Relaxed structures from a DFT study of BHI2 adsorbed on Mo(321)

They can include metastable forms and reference structures, such as a clean host or a free molecule. Learned potentials proposed many of the starting structures, and made any amorphous part.

A slab (BHI2Mo66), relaxed in rev-vdW-DF2 with the first 30 atoms held:
70
Lattice="9.9571 0 0 -1.9914 11.1768 0 0 0 27.5" pbc="T T F"
Mo 0 0 6
Mo 7.966 1.863 6
Mo 5.974 3.726 6
Mo 3.983 5.588 6
Mo 1.991 7.451 6
Mo 0 9.314 6
Mo 2.987 0.532 6.841
Mo 0.996 2.395 6.841
Mo 8.961 4.258 6.841
Mo 6.97 6.121 6.841
Mo 4.978 7.983 6.841
Mo 2.987 9.846 6.841
Mo 5.974 1.065 7.683
Mo 3.983 2.927 7.683
Mo 1.991 4.79 7.683
Mo 0 6.653 7.683
Mo 7.966 8.516 7.683
Mo 5.974 10.379 7.683
Mo 8.961 1.597 8.525
Mo 6.97 3.46 8.525
Mo 4.978 5.322 8.525
Mo 2.987 7.185 8.525
Mo 0.996 9.048 8.525
Mo -0.996 10.911 8.525
Mo 3.983 0.266 9.366
Mo 1.991 2.129 9.366
Mo 0 3.992 9.366
Mo 7.966 5.854 9.366
Mo 5.974 7.717 9.366
Mo 3.983 9.58 9.366
Mo 6.981 0.794 10.185
Mo 4.994 2.655 10.221
Mo 3.008 4.524 10.218
Mo 1.019 6.379 10.218
Mo -0.975 8.241 10.222
Mo 6.989 10.099 10.217
Mo 0.039 1.295 11.047
Mo 8.013 3.182 11.063
Mo 6.017 5.043 11.078
Mo 4.017 6.893 11.055
Mo 2.043 8.764 11.07
Mo 0.048 10.631 11.08
Mo 5.016 0.001 11.895
Mo 3.028 1.865 11.9
Mo 1.018 3.688 11.913
Mo -0.952 5.568 11.909
Mo 6.996 7.432 11.928
Mo 5.016 9.292 11.9
Mo 7.952 0.543 12.678
Mo 6.003 2.405 12.757
Mo 3.996 4.257 12.785
Mo 2.023 6.107 12.76
Mo 0.055 7.964 12.782
Mo 8.035 9.789 12.784
Mo 8.945 2.945 13.508
Mo 6.968 4.759 13.483
Mo 4.955 6.66 13.51
Mo 3.008 8.552 13.481
Mo 1.011 10.365 13.472
Mo 0.943 1.015 13.577
Mo 3.98 1.546 14.224
Mo -0.013 5.303 14.247
Mo 7.967 7.105 14.239
Mo 3.939 10.944 14.233
Mo 1.937 3.557 14.265
Mo 6.006 9.229 14.349
B 7.128 11.148 14.479
H 6.807 10.602 15.595
I 5.892 7.138 16.227
I 1.985 1.55 16.257

A slab (BHI2Mo66), relaxed in rev-vdW-DF2 with the first 30 atoms held:
70
Lattice="9.9571 0 0 -1.9914 11.1768 0 0 0 27.5" pbc="T T F"
Mo 0 0 6
Mo 7.966 1.863 6
Mo 5.974 3.726 6
Mo 3.983 5.588 6
Mo 1.991 7.451 6
Mo 0 9.314 6
Mo 2.987 0.532 6.841
Mo 0.996 2.395 6.841
Mo 8.961 4.258 6.841
Mo 6.97 6.121 6.841
Mo 4.978 7.983 6.841
Mo 2.987 9.846 6.841
Mo 5.974 1.065 7.683
Mo 3.983 2.927 7.683
Mo 1.991 4.79 7.683
Mo 0 6.653 7.683
Mo 7.966 8.516 7.683
Mo 5.974 10.379 7.683
Mo 8.961 1.597 8.525
Mo 6.97 3.46 8.525
Mo 4.978 5.322 8.525
Mo 2.987 7.185 8.525
Mo 0.996 9.048 8.525
Mo -0.996 10.911 8.525
Mo 3.983 0.266 9.366
Mo 1.991 2.129 9.366
Mo 0 3.992 9.366
Mo 7.966 5.854 9.366
Mo 5.974 7.717 9.366
Mo 3.983 9.58 9.366
Mo 6.993 0.794 10.21
Mo 4.991 2.651 10.226
Mo 3.007 4.515 10.219
Mo 1.021 6.391 10.212
Mo -0.974 8.246 10.213
Mo 6.992 10.11 10.22
Mo 0.047 1.314 11.066
Mo 7.995 3.169 11.067
Mo 6.011 5.027 11.072
Mo 4.021 6.9 11.071
Mo 2.031 8.772 11.086
Mo 0.037 10.623 11.055
Mo 3.008 1.841 11.939
Mo 1.01 3.729 11.854
Mo -0.962 5.565 11.893
Mo 7.003 7.422 11.898
Mo 5.014 9.297 11.908
Mo 3.038 11.169 11.896
Mo 0.011 7.956 12.736
Mo 7.982 9.832 12.73
Mo 8.01 0.525 12.762
Mo 5.98 2.361 12.791
Mo 3.983 4.237 12.776
Mo 2.013 6.099 12.77
Mo 0.979 1.142 13.463
Mo 8.956 2.965 13.469
Mo 6.93 4.819 13.484
Mo 4.953 6.663 13.478
Mo 2.974 8.544 13.511
Mo 0.939 10.371 13.557
Mo -0.001 5.273 14.219
Mo 7.955 7.16 14.217
Mo 5.991 9.03 14.209
Mo 3.992 1.538 14.295
Mo 1.986 3.492 14.32
Mo 4.03 10.892 14.285
B 2.245 10.26 15.317
H 3.225 10.316 16.099
I 0.239 9.819 16.318
I 3.216 2.824 16.68

A slab (BHI2Mo66), relaxed in rev-vdW-DF2 with the first 30 atoms held:
70
Lattice="9.9571 0 0 -1.9914 11.1768 0 0 0 27.5" pbc="T T F"
Mo 0 0 6
Mo 7.966 1.863 6
Mo 5.974 3.726 6
Mo 3.983 5.588 6
Mo 1.991 7.451 6
Mo 0 9.314 6
Mo 2.987 0.532 6.841
Mo 0.996 2.395 6.841
Mo 8.961 4.258 6.841
Mo 6.97 6.121 6.841
Mo 4.978 7.983 6.841
Mo 2.987 9.846 6.841
Mo 5.974 1.065 7.683
Mo 3.983 2.927 7.683
Mo 1.991 4.79 7.683
Mo 0 6.653 7.683
Mo 7.966 8.516 7.683
Mo 5.974 10.379 7.683
Mo 8.961 1.597 8.525
Mo 6.97 3.46 8.525
Mo 4.978 5.322 8.525
Mo 2.987 7.185 8.525
Mo 0.996 9.048 8.525
Mo -0.996 10.911 8.525
Mo 3.983 0.266 9.366
Mo 1.991 2.129 9.366
Mo 0 3.992 9.366
Mo 7.966 5.854 9.366
Mo 5.974 7.717 9.366
Mo 3.983 9.58 9.366
Mo 6.992 0.793 10.217
Mo 5.001 2.655 10.218
Mo 3.005 4.513 10.219
Mo 1.014 6.378 10.214
Mo -0.974 8.243 10.217
Mo 6.993 10.107 10.217
Mo 0.041 1.306 11.069
Mo 8.009 3.171 11.072
Mo 6.011 5.029 11.069
Mo 4.02 6.886 11.07
Mo 2.031 8.752 11.068
Mo 0.041 10.622 11.065
Mo 3.023 1.849 11.911
Mo 1.018 3.706 11.885
Mo -0.968 5.572 11.881
Mo 7.002 7.437 11.9
Mo 5.014 9.293 11.908
Mo 3.026 11.158 11.901
Mo 7.995 0.52 12.767
Mo 6.004 2.38 12.776
Mo 3.999 4.231 12.79
Mo 2.009 6.084 12.772
Mo 0.02 7.969 12.757
Mo 7.991 9.832 12.774
Mo 0.983 1.091 13.485
Mo 8.951 2.965 13.476
Mo 6.952 4.816 13.473
Mo 4.942 6.674 13.481
Mo 2.957 8.533 13.478
Mo 0.969 10.392 13.478
Mo 3.974 1.549 14.236
Mo 0.021 5.314 14.244
Mo 7.917 7.182 14.217
Mo 5.956 9.017 14.227
Mo 3.961 10.886 14.223
Mo 2.009 3.382 14.298
I 0.592 6.715 16.645
I 1.953 3.327 17.133
B 1.414 5.237 17.955
H 1.634 5.475 19.1

A slab (BHI2Mo66), relaxed in rev-vdW-DF2 with the first 30 atoms held:
70
Lattice="9.9571 0 0 -1.9914 11.1768 0 0 0 27.5" pbc="T T F"
Mo 0 0 6
Mo 7.966 1.863 6
Mo 5.974 3.726 6
Mo 3.983 5.588 6
Mo 1.991 7.451 6
Mo 0 9.314 6
Mo 2.987 0.532 6.841
Mo 0.996 2.395 6.841
Mo 8.961 4.258 6.841
Mo 6.97 6.121 6.841
Mo 4.978 7.983 6.841
Mo 2.987 9.846 6.841
Mo 5.974 1.065 7.683
Mo 3.983 2.927 7.683
Mo 1.991 4.79 7.683
Mo 0 6.653 7.683
Mo 7.966 8.516 7.683
Mo 5.974 10.379 7.683
Mo 8.961 1.597 8.525
Mo 6.97 3.46 8.525
Mo 4.978 5.322 8.525
Mo 2.987 7.185 8.525
Mo 0.996 9.048 8.525
Mo -0.996 10.911 8.525
Mo 3.983 0.266 9.366
Mo 1.991 2.129 9.366
Mo 0 3.992 9.366
Mo 7.966 5.854 9.366
Mo 5.974 7.717 9.366
Mo 3.983 9.58 9.366
Mo 6.989 0.793 10.212
Mo 4.981 2.655 10.205
Mo 3 4.528 10.209
Mo 1.015 6.391 10.218
Mo -0.971 8.25 10.223
Mo 6.991 10.107 10.223
Mo 7.981 3.17 11.021
Mo 0.045 1.308 11.081
Mo 6.005 5.031 11.064
Mo 4.021 6.903 11.071
Mo 2.032 8.764 11.072
Mo 0.032 10.632 11.082
Mo 4.982 0.001 11.857
Mo 3.011 1.871 11.915
Mo 1.008 3.735 11.856
Mo -0.976 5.57 11.901
Mo 7.011 7.437 11.899
Mo 5.006 9.307 11.917
Mo 5.995 2.354 12.749
Mo 4.012 4.232 12.739
Mo 7.963 0.498 12.755
Mo 1.995 6.091 12.767
Mo 0.016 7.953 12.78
Mo 7.983 9.833 12.788
Mo 0.973 1.157 13.535
Mo 8.914 2.933 13.469
Mo 6.949 4.827 13.467
Mo 4.958 6.678 13.472
Mo 2.962 8.556 13.462
Mo 0.998 10.428 13.464
Mo 7.957 7.153 14.244
Mo 4.05 1.55 14.293
Mo -0.004 5.21 14.268
Mo 6.004 8.964 14.276
Mo 3.968 10.928 14.298
Mo 2.043 3.506 14.354
B 0.162 2.876 15.257
H -0.027 2.496 16.388
I 3.495 2.872 16.656
I 5.134 10.108 16.669

A slab (BHI2Mo66), relaxed in rev-vdW-DF2 with the first 30 atoms held:
70
Lattice="9.9571 0 0 -1.9914 11.1768 0 0 0 27.5" pbc="T T F"
Mo 0 0 6
Mo 7.966 1.863 6
Mo 5.974 3.726 6
Mo 3.983 5.588 6
Mo 1.991 7.451 6
Mo 0 9.314 6
Mo 2.987 0.532 6.841
Mo 0.996 2.395 6.841
Mo 8.961 4.258 6.841
Mo 6.97 6.121 6.841
Mo 4.978 7.983 6.841
Mo 2.987 9.846 6.841
Mo 5.974 1.065 7.683
Mo 3.983 2.927 7.683
Mo 1.991 4.79 7.683
Mo 0 6.653 7.683
Mo 7.966 8.516 7.683
Mo 5.974 10.379 7.683
Mo 8.961 1.597 8.525
Mo 6.97 3.46 8.525
Mo 4.978 5.322 8.525
Mo 2.987 7.185 8.525
Mo 0.996 9.048 8.525
Mo -0.996 10.911 8.525
Mo 3.983 0.266 9.366
Mo 1.991 2.129 9.366
Mo 0 3.992 9.366
Mo 7.966 5.854 9.366
Mo 5.974 7.717 9.366
Mo 3.983 9.58 9.366
Mo 6.99 0.789 10.217
Mo 4.999 2.652 10.218
Mo 3.009 4.519 10.214
Mo 1.019 6.384 10.216
Mo -0.97 8.244 10.217
Mo 6.99 10.105 10.217
Mo 0.04 1.304 11.068
Mo 8.004 3.163 11.07
Mo 6.012 5.028 11.068
Mo 4.023 6.894 11.069
Mo 2.038 8.761 11.071
Mo 0.039 10.619 11.068
Mo 3.012 1.844 11.879
Mo 1.026 3.712 11.9
Mo -0.958 5.572 11.905
Mo 7.007 7.43 11.901
Mo 5.014 9.295 11.912
Mo 3.019 11.164 11.887
Mo 7.987 0.508 12.788
Mo 5.985 2.369 12.77
Mo 4.004 4.234 12.763
Mo 2.019 6.112 12.769
Mo 0.029 7.968 12.774
Mo 7.995 9.826 12.775
Mo 0.972 1.09 13.464
Mo 8.929 2.952 13.479
Mo 6.938 4.809 13.478
Mo 4.95 6.663 13.48
Mo 2.967 8.554 13.488
Mo 0.995 10.409 13.478
Mo 1.954 3.462 14.218
Mo -0.015 5.298 14.227
Mo 7.942 7.155 14.224
Mo 5.971 9.001 14.236
Mo 3.956 1.557 14.251
Mo 4.05 10.878 14.287
I 6.969 0.742 16.763
I 3.474 1.887 17.018
B 5.409 1.624 17.923
H 5.614 2.013 19.029
